Relaxed structures from a DFT study of Al(CH3)3 adsorbed on Al/Ni-terminated NiAl(110) precovered with 4.3 CO per nm²

They can include metastable forms and reference structures, such as a clean host or a free molecule. Learned potentials proposed many of the starting structures, and made any amorphous part.

A slab (Al33C7H9Ni32O4), relaxed in rev-vdW-DF2 with the first 32 atoms held:
85
Lattice="9.9787 0 0 -3.3262 9.408 0 0 0 25" pbc="T T F"
Ni 0 0 6
Al 2.495 0 6
Ni 4.989 0 6
Al 7.484 0 6
Al -0.832 2.352 6
Ni 1.663 2.352 6
Al 4.158 2.352 6
Ni 6.652 2.352 6
Ni -1.663 4.704 6
Al 0.832 4.704 6
Ni 3.326 4.704 6
Al 5.821 4.704 6
Al -2.495 7.056 6
Ni 0 7.056 6
Al 2.495 7.056 6
Ni 4.989 7.056 6
Al 0.832 1.176 8.037
Ni 3.326 1.176 8.037
Al 5.821 1.176 8.037
Ni 8.316 1.176 8.037
Ni 0 3.528 8.037
Al 2.495 3.528 8.037
Ni 4.989 3.528 8.037
Al 7.484 3.528 8.037
Al -0.832 5.88 8.037
Ni 1.663 5.88 8.037
Al 4.158 5.88 8.037
Ni 6.653 5.88 8.037
Ni -1.663 8.232 8.037
Al 0.832 8.232 8.037
Ni 3.326 8.232 8.037
Al 5.821 8.232 8.037
Ni 1.659 2.326 9.995
Al 9.123 2.334 10.041
Ni -1.671 4.727 10.013
Al 0.854 4.708 10.045
Ni 5.005 7.084 10.033
Al 7.475 0.008 10.104
Ni 9.947 0.005 10.094
Al 4.17 2.376 10.052
Ni 6.651 2.358 10.089
Ni 3.323 4.712 10.137
Al 5.797 4.699 10.063
Ni 0.015 7.03 10.077
Al -2.466 7.108 10.081
Al 2.507 7.053 10.097
Al -0.862 9.358 10.079
Ni 1.674 9.39 10.052
Ni 3.324 1.163 11.912
Ni -0.008 3.512 11.906
Ni 6.669 5.936 11.952
Al 0.867 1.181 12.089
Al 5.78 1.203 12.07
Al 2.455 3.447 12.09
Al 7.484 3.597 12.069
Al -0.844 5.83 12.101
Al 4.197 5.937 12.091
Al 0.795 8.234 12.06
Al 5.808 8.232 12.132
Ni 8.347 1.253 12.206
Ni 4.968 3.558 12.237
Ni 1.653 5.803 12.189
Ni 3.271 8.285 12.229
Ni -1.652 8.185 12.396
C 1.778 5.67 13.944
C 8.416 1.436 13.959
C 4.936 3.547 14.001
C 2.995 8.484 13.965
Al 7.39 6.763 14.253
H 2.297 0.165 14.443
C -1.122 8.479 14.424
H -0.739 4.766 14.617
H -0.142 8.057 14.694
O 8.478 1.573 15.106
C -1.537 5.311 15.142
O 1.859 5.573 15.094
O 2.799 8.624 15.097
O 4.929 3.539 15.158
H 5.019 6.586 15.32
H -1.77 8.299 15.318
H 5.491 8.297 15.312
H 7.693 4.557 15.444
C 5.873 7.274 15.428
H -1.094 5.724 16.067
H 6.226 7.18 16.47

A slab (Al33C7H9Ni32O4), relaxed in rev-vdW-DF2 with the first 32 atoms held:
85
Lattice="9.9787 0 0 -3.3262 9.408 0 0 0 25" pbc="T T F"
Ni 0 0 6
Al 2.495 0 6
Ni 4.989 0 6
Al 7.484 0 6
Al -0.832 2.352 6
Ni 1.663 2.352 6
Al 4.158 2.352 6
Ni 6.652 2.352 6
Ni -1.663 4.704 6
Al 0.832 4.704 6
Ni 3.326 4.704 6
Al 5.821 4.704 6
Al -2.495 7.056 6
Ni 0 7.056 6
Al 2.495 7.056 6
Ni 4.989 7.056 6
Al 0.832 1.176 8.037
Ni 3.326 1.176 8.037
Al 5.821 1.176 8.037
Ni 8.316 1.176 8.037
Ni 0 3.528 8.037
Al 2.495 3.528 8.037
Ni 4.989 3.528 8.037
Al 7.484 3.528 8.037
Al -0.832 5.88 8.037
Ni 1.663 5.88 8.037
Al 4.158 5.88 8.037
Ni 6.653 5.88 8.037
Ni -1.663 8.232 8.037
Al 0.832 8.232 8.037
Ni 3.326 8.232 8.037
Al 5.821 8.232 8.037
Al 2.5 0.019 10.027
Al 4.164 2.327 10.021
Ni 6.675 2.301 10.041
Al 5.849 4.704 10.05
Ni 0.011 7.07 9.996
Al 2.522 7.062 10.04
Ni -0.009 0.025 10.068
Al -0.817 2.351 10.095
Ni 1.677 2.398 10.128
Ni 3.308 4.649 10.072
Ni -1.65 4.697 10.125
Al 0.819 4.689 10.054
Al 7.48 7.038 10.059
Ni 5 7.051 10.091
Ni 1.686 9.386 10.057
Al 4.168 9.385 10.099
Ni 4.996 3.462 11.909
Ni 1.683 5.879 11.903
Ni -1.636 8.26 11.932
Ni 3.379 1.193 11.996
Al 4.182 5.804 12.037
Al 5.804 1.146 12.129
Al 0.91 1.167 12.122
Al 7.452 3.474 12.066
Al -0.78 5.96 12.082
Al 0.803 8.239 12.117
Al 5.884 8.213 12.081
Ni 8.344 1.125 12.2
Ni 0.014 3.588 12.164
Ni 6.685 5.845 12.22
Ni 3.325 8.123 12.19
Al 2.544 3.531 12.467
C -0.215 3.754 13.904
C 3.242 7.906 13.938
C 8.401 1.023 13.963
C 6.67 5.84 13.984
Al 3.523 1.808 14.407
H 2.177 4.802 14.43
C 2.831 3.929 14.602
H 3.819 4.34 14.86
H 1.106 0.895 14.99
H 5.922 2.743 15.011
O -0.357 3.873 15.048
O 8.438 0.947 15.116
O 6.644 5.833 15.14
O 3.172 7.741 15.082
H -0.98 9.061 15.21
C 2.139 0.729 15.336
C 5.215 2.001 15.415
H 5.755 1.048 15.529
H 2.382 3.474 15.506
H 2.157 0.957 16.417
H 4.949 2.33 16.436

A slab (Al33C7H9Ni32O4), relaxed in rev-vdW-DF2 with the first 32 atoms held:
85
Lattice="9.9787 0 0 -3.3262 9.408 0 0 0 25" pbc="T T F"
Ni 0 0 6
Al 2.495 0 6
Ni 4.989 0 6
Al 7.484 0 6
Al -0.832 2.352 6
Ni 1.663 2.352 6
Al 4.158 2.352 6
Ni 6.652 2.352 6
Ni -1.663 4.704 6
Al 0.832 4.704 6
Ni 3.326 4.704 6
Al 5.821 4.704 6
Al -2.495 7.056 6
Ni 0 7.056 6
Al 2.495 7.056 6
Ni 4.989 7.056 6
Al 0.832 1.176 8.037
Ni 3.326 1.176 8.037
Al 5.821 1.176 8.037
Ni 8.316 1.176 8.037
Ni 0 3.528 8.037
Al 2.495 3.528 8.037
Ni 4.989 3.528 8.037
Al 7.484 3.528 8.037
Al -0.832 5.88 8.037
Ni 1.663 5.88 8.037
Al 4.158 5.88 8.037
Ni 6.653 5.88 8.037
Ni -1.663 8.232 8.037
Al 0.832 8.232 8.037
Ni 3.326 8.232 8.037
Al 5.821 8.232 8.037
Ni 1.662 2.351 10.01
Ni -1.664 4.704 10.014
Ni 4.99 7.056 10.013
Ni 1.663 9.407 10.011
Ni 0.003 0.005 10.129
Al 7.5 0.024 10.062
Ni 6.65 2.35 10.133
Al 9.13 2.329 10.063
Al 4.172 2.372 10.067
Al 0.849 4.727 10.062
Ni 3.325 4.701 10.133
Al 5.802 4.678 10.061
Al 2.479 7.033 10.063
Al -2.477 7.081 10.055
Ni 0.004 7.061 10.128
Al -0.846 9.388 10.064
Ni 3.323 1.172 11.942
Ni -0.001 3.527 11.933
Ni 6.654 5.881 11.92
Ni 3.326 8.231 11.933
Al 5.788 1.127 12.112
Al 0.866 1.222 12.117
Al 2.459 3.48 12.111
Al 7.512 3.573 12.113
Al -0.852 5.833 12.097
Al 4.192 5.922 12.112
Al 5.784 8.195 12.098
Al 0.864 8.28 12.117
Ni 8.315 1.181 12.219
Ni 4.988 3.528 12.221
Ni 1.668 5.881 12.219
Ni -1.667 8.225 12.222
C 8.332 1.192 13.985
C 4.947 3.481 13.985
C 1.675 5.901 13.985
C -1.762 8.089 13.954
H 7.762 4.833 14.681
H 5.266 6.645 14.724
O 8.346 1.195 15.14
O 4.912 3.442 15.139
O 1.674 5.915 15.14
O -1.847 7.967 15.116
C 8.014 4.918 15.757
H -0.867 4.955 15.846
C 5.293 6.875 15.807
H 4.974 7.922 15.938
H 7.683 3.979 16.232
H 4.524 6.242 16.281
Al 7.097 6.495 16.527
C -2.28 7.279 18.22
H -1.182 7.281 18.309
H -2.628 8.317 18.344
H 7.312 6.711 19.082

A slab (Al33C7H9Ni32O4), relaxed in rev-vdW-DF2 with the first 32 atoms held:
85
Lattice="9.9787 0 0 -3.3262 9.408 0 0 0 25" pbc="T T F"
Ni 0 0 6
Al 2.495 0 6
Ni 4.989 0 6
Al 7.484 0 6
Al -0.832 2.352 6
Ni 1.663 2.352 6
Al 4.158 2.352 6
Ni 6.652 2.352 6
Ni -1.663 4.704 6
Al 0.832 4.704 6
Ni 3.326 4.704 6
Al 5.821 4.704 6
Al -2.495 7.056 6
Ni 0 7.056 6
Al 2.495 7.056 6
Ni 4.989 7.056 6
Al 0.832 1.176 8.037
Ni 3.326 1.176 8.037
Al 5.821 1.176 8.037
Ni 8.316 1.176 8.037
Ni 0 3.528 8.037
Al 2.495 3.528 8.037
Ni 4.989 3.528 8.037
Al 7.484 3.528 8.037
Al -0.832 5.88 8.037
Ni 1.663 5.88 8.037
Al 4.158 5.88 8.037
Ni 6.653 5.88 8.037
Ni -1.663 8.232 8.037
Al 0.832 8.232 8.037
Ni 3.326 8.232 8.037
Al 5.821 8.232 8.037
Ni 1.639 2.328 10.045
Al -0.829 2.369 10.047
Ni 6.657 2.375 10.025
Ni 8.309 4.712 10.046
Ni 5.012 7.082 10.035
Ni 6.625 9.395 10.016
Ni 4.998 0.005 10.057
Al 4.166 2.393 10.053
Al 0.835 4.68 10.094
Ni 3.322 4.733 10.129
Al 5.805 4.707 10.085
Ni 0.012 7.007 10.089
Al -2.462 7.09 10.094
Al 2.503 7.063 10.092
Al -0.852 9.352 10.071
Al 4.135 9.399 10.052
Ni 3.326 1.172 11.899
Ni 8.3 1.18 11.916
Ni 6.686 5.936 11.99
Al 0.839 1.081 12.054
Al 5.803 1.263 12.067
Al 2.476 3.468 12.074
Al 7.459 3.544 12.101
Al -0.838 5.812 12.116
Al 4.202 5.97 12.096
Al 0.821 8.237 12.051
Al 5.823 8.253 12.14
Ni -0.022 3.404 12.21
Ni 1.681 5.845 12.185
Ni 3.295 8.357 12.213
Ni 4.933 3.597 12.274
Ni -1.588 8.17 12.397
C 0.068 3.016 13.93
C 1.802 5.764 13.945
C 2.967 8.636 13.925
C 4.835 3.674 14.034
Al 7.324 6.953 14.296
H 2.61 0.157 14.37
C -0.977 8.498 14.391
H -0.083 7.94 14.709
O 2.742 8.827 15.046
H 5.517 8.819 15.002
O 0.119 2.732 15.051
O 1.882 5.711 15.099
O 4.792 3.72 15.189
H -0.753 5.309 15.152
H 7.617 4.58 15.327
C 5.845 7.816 15.316
H -1.668 8.471 15.268
C -1.805 5.529 15.381
H 4.954 7.17 15.365
H -1.839 5.866 16.433
H 6.221 7.914 16.351

A slab (Al33C7H9Ni32O4), relaxed in rev-vdW-DF2 with the first 32 atoms held:
85
Lattice="9.9787 0 0 -3.3262 9.408 0 0 0 25" pbc="T T F"
Ni 0 0 6
Al 2.495 0 6
Ni 4.989 0 6
Al 7.484 0 6
Al -0.832 2.352 6
Ni 1.663 2.352 6
Al 4.158 2.352 6
Ni 6.652 2.352 6
Ni -1.663 4.704 6
Al 0.832 4.704 6
Ni 3.326 4.704 6
Al 5.821 4.704 6
Al -2.495 7.056 6
Ni 0 7.056 6
Al 2.495 7.056 6
Ni 4.989 7.056 6
Al 0.832 1.176 8.037
Ni 3.326 1.176 8.037
Al 5.821 1.176 8.037
Ni 8.316 1.176 8.037
Ni 0 3.528 8.037
Al 2.495 3.528 8.037
Ni 4.989 3.528 8.037
Al 7.484 3.528 8.037
Al -0.832 5.88 8.037
Ni 1.663 5.88 8.037
Al 4.158 5.88 8.037
Ni 6.653 5.88 8.037
Ni -1.663 8.232 8.037
Al 0.832 8.232 8.037
Ni 3.326 8.232 8.037
Al 5.821 8.232 8.037
Al 7.47 0.02 10.014
Ni 6.631 2.372 10.032
Al -2.479 7.047 10.019
Al 2.483 7.05 10.045
Ni 6.634 9.365 10.046
Ni 4.96 0.039 10.054
Ni 1.654 2.32 10.121
Al -0.818 2.351 10.057
Al 4.152 2.366 10.103
Ni -1.638 4.693 10.057
Al 0.849 4.683 10.101
Ni 3.334 4.709 10.09
Al 5.824 4.713 10.06
Ni 0.013 7.022 10.054
Ni 5.027 7.117 10.055
Al -0.834 9.395 10.079
Ni 8.29 1.13 11.934
Ni 3.322 8.289 11.906
Ni 6.728 5.942 11.967
Al 4.2 5.97 12.02
Ni -1.712 8.105 12.012
Al 0.803 1.047 12.093
Al 5.858 1.187 12.122
Al 2.499 3.525 12.071
Al 7.489 3.506 12.075
Al -0.799 5.846 12.111
Al 0.817 8.23 12.074
Ni 3.305 1.148 12.191
Ni 0.012 3.416 12.208
Ni 5.004 3.661 12.199
Ni 1.726 5.916 12.208
Al 5.757 8.249 12.522
C 3.537 1.266 13.938
C 4.821 3.98 13.925
C 0.11 3.176 13.954
C 1.78 5.972 13.971
Al -2.489 7.214 14.34
H 4.37 7.915 14.459
H 7.372 4.503 14.716
C 5.442 8.077 14.664
O 3.727 1.371 15.073
O 0.176 2.993 15.095
O 4.7 4.217 15.052
O 1.817 6.028 15.126
H 5.553 9.086 15.089
C 7.661 5.431 15.225
H 1.463 0.146 15.414
H -1.253 5.338 15.503
H 5.637 7.348 15.478
H -0.532 8.385 15.617
C -1.626 8.494 15.575
H 7.092 5.474 16.171
H -2.016 8.215 16.572

A slab (Al33C7H9Ni32O4), relaxed in rev-vdW-DF2 with the first 32 atoms held:
85
Lattice="9.9787 0 0 -3.3262 9.408 0 0 0 25" pbc="T T F"
Ni 0 0 6
Al 2.495 0 6
Ni 4.989 0 6
Al 7.484 0 6
Al -0.832 2.352 6
Ni 1.663 2.352 6
Al 4.158 2.352 6
Ni 6.652 2.352 6
Ni -1.663 4.704 6
Al 0.832 4.704 6
Ni 3.326 4.704 6
Al 5.821 4.704 6
Al -2.495 7.056 6
Ni 0 7.056 6
Al 2.495 7.056 6
Ni 4.989 7.056 6
Al 0.832 1.176 8.037
Ni 3.326 1.176 8.037
Al 5.821 1.176 8.037
Ni 8.316 1.176 8.037
Ni 0 3.528 8.037
Al 2.495 3.528 8.037
Ni 4.989 3.528 8.037
Al 7.484 3.528 8.037
Al -0.832 5.88 8.037
Ni 1.663 5.88 8.037
Al 4.158 5.88 8.037
Ni 6.653 5.88 8.037
Ni -1.663 8.232 8.037
Al 0.832 8.232 8.037
Ni 3.326 8.232 8.037
Al 5.821 8.232 8.037
Ni 1.658 2.337 10.005
Ni -1.661 4.719 10.011
Al -2.494 7.075 10.031
Al -0.833 9.389 10.031
Al 7.484 0.015 10.105
Ni 9.958 0.023 10.066
Al 9.132 2.342 10.055
Al 4.174 2.357 10.068
Ni 6.658 2.362 10.118
Al 0.846 4.714 10.055
Ni 3.321 4.697 10.119
Al 5.803 4.701 10.069
Ni 0.02 7.033 10.068
Al 2.494 7.043 10.107
Ni 4.968 7.092 10.057
Ni 1.682 9.375 10.059
Ni -0.003 3.529 11.926
Ni 3.31 1.122 11.951
Ni 6.668 5.934 11.952
Ni -1.664 8.231 11.981
Al 0.875 1.168 12.136
Al 5.781 1.165 12.086
Al 2.467 3.437 12.086
Al 7.503 3.618 12.099
Al -0.872 5.888 12.143
Al 4.199 5.899 12.086
Al 0.787 8.23 12.134
Al 5.865 8.235 12.133
Ni 8.333 1.271 12.197
Ni 4.984 3.531 12.225
Ni 1.646 5.786 12.197
Ni 3.327 8.239 12.201
C 8.402 1.415 13.957
C 4.939 3.505 13.988
C 1.638 5.646 13.959
C 3.332 8.244 13.97
O 8.464 1.523 15.107
O 4.902 3.482 15.144
O 1.625 5.54 15.11
H -1.832 5.863 15.095
O 3.34 8.255 15.125
H 7.456 4.407 15.822
C -1.813 5.231 16.004
H -0.802 4.808 16.093
H 5.065 6.294 16.991
H 5.615 7.941 17.341
Al 7.606 6.337 17.541
C 5.725 6.884 17.645
H -0.677 7.981 18.492
H 5.325 6.823 18.67
C -1.052 6.999 18.833
H -0.172 6.346 18.925
H -1.468 7.161 19.839

A slab (Al32C4Ni32O4), relaxed in rev-vdW-DF2 with the first 32 atoms held:
72
Lattice="9.9787 0 0 -3.3262 9.408 0 0 0 25" pbc="T T F"
Ni 0 0 6
Al 2.495 0 6
Ni 4.989 0 6
Al 7.484 0 6
Al -0.832 2.352 6
Ni 1.663 2.352 6
Al 4.158 2.352 6
Ni 6.652 2.352 6
Ni -1.663 4.704 6
Al 0.832 4.704 6
Ni 3.326 4.704 6
Al 5.821 4.704 6
Al -2.495 7.056 6
Ni 0 7.056 6
Al 2.495 7.056 6
Ni 4.989 7.056 6
Al 0.832 1.176 8.037
Ni 3.326 1.176 8.037
Al 5.821 1.176 8.037
Ni 8.316 1.176 8.037
Ni 0 3.528 8.037
Al 2.495 3.528 8.037
Ni 4.989 3.528 8.037
Al 7.484 3.528 8.037
Al -0.832 5.88 8.037
Ni 1.663 5.88 8.037
Al 4.158 5.88 8.037
Ni 6.653 5.88 8.037
Ni -1.663 8.232 8.037
Al 0.832 8.232 8.037
Ni 3.326 8.232 8.037
Al 5.821 8.232 8.037
Al 2.497 0.018 10.03
Al 4.158 2.333 10.03
Ni 3.323 4.688 10.006
Ni 0.005 7.07 10.005
Ni 9.961 0.034 10.058
Ni 6.672 2.317 10.056
Al -0.831 2.364 10.104
Ni 1.644 2.374 10.066
Ni -1.657 4.711 10.119
Al 0.817 4.694 10.054
Al 5.839 4.707 10.067
Ni 4.984 7.046 10.118
Al 2.51 7.065 10.054
Al 7.468 7.05 10.067
Ni 1.685 9.385 10.067
Al 4.159 9.394 10.104
Ni 1.665 5.879 11.925
Ni -1.645 8.285 11.95
Ni 3.329 1.175 11.978
Ni 4.975 3.471 11.95
Al 0.878 1.178 12.131
Al 5.78 1.171 12.132
Al 2.538 3.519 12.137
Al 7.445 3.509 12.084
Al 4.136 5.787 12.088
Al -0.807 5.971 12.088
Al 0.791 8.239 12.136
Al 5.864 8.243 12.084
Ni 8.321 1.171 12.2
Ni 0.015 3.621 12.19
Ni 6.654 5.876 12.222
Ni 3.313 8.137 12.191
C 0.057 3.783 13.95
C 3.268 7.974 13.95
C 8.327 1.166 13.969
C 6.654 5.87 13.989
O 8.331 1.161 15.124
O 0.097 3.908 15.098
O 6.653 5.864 15.144
O 3.227 7.848 15.098
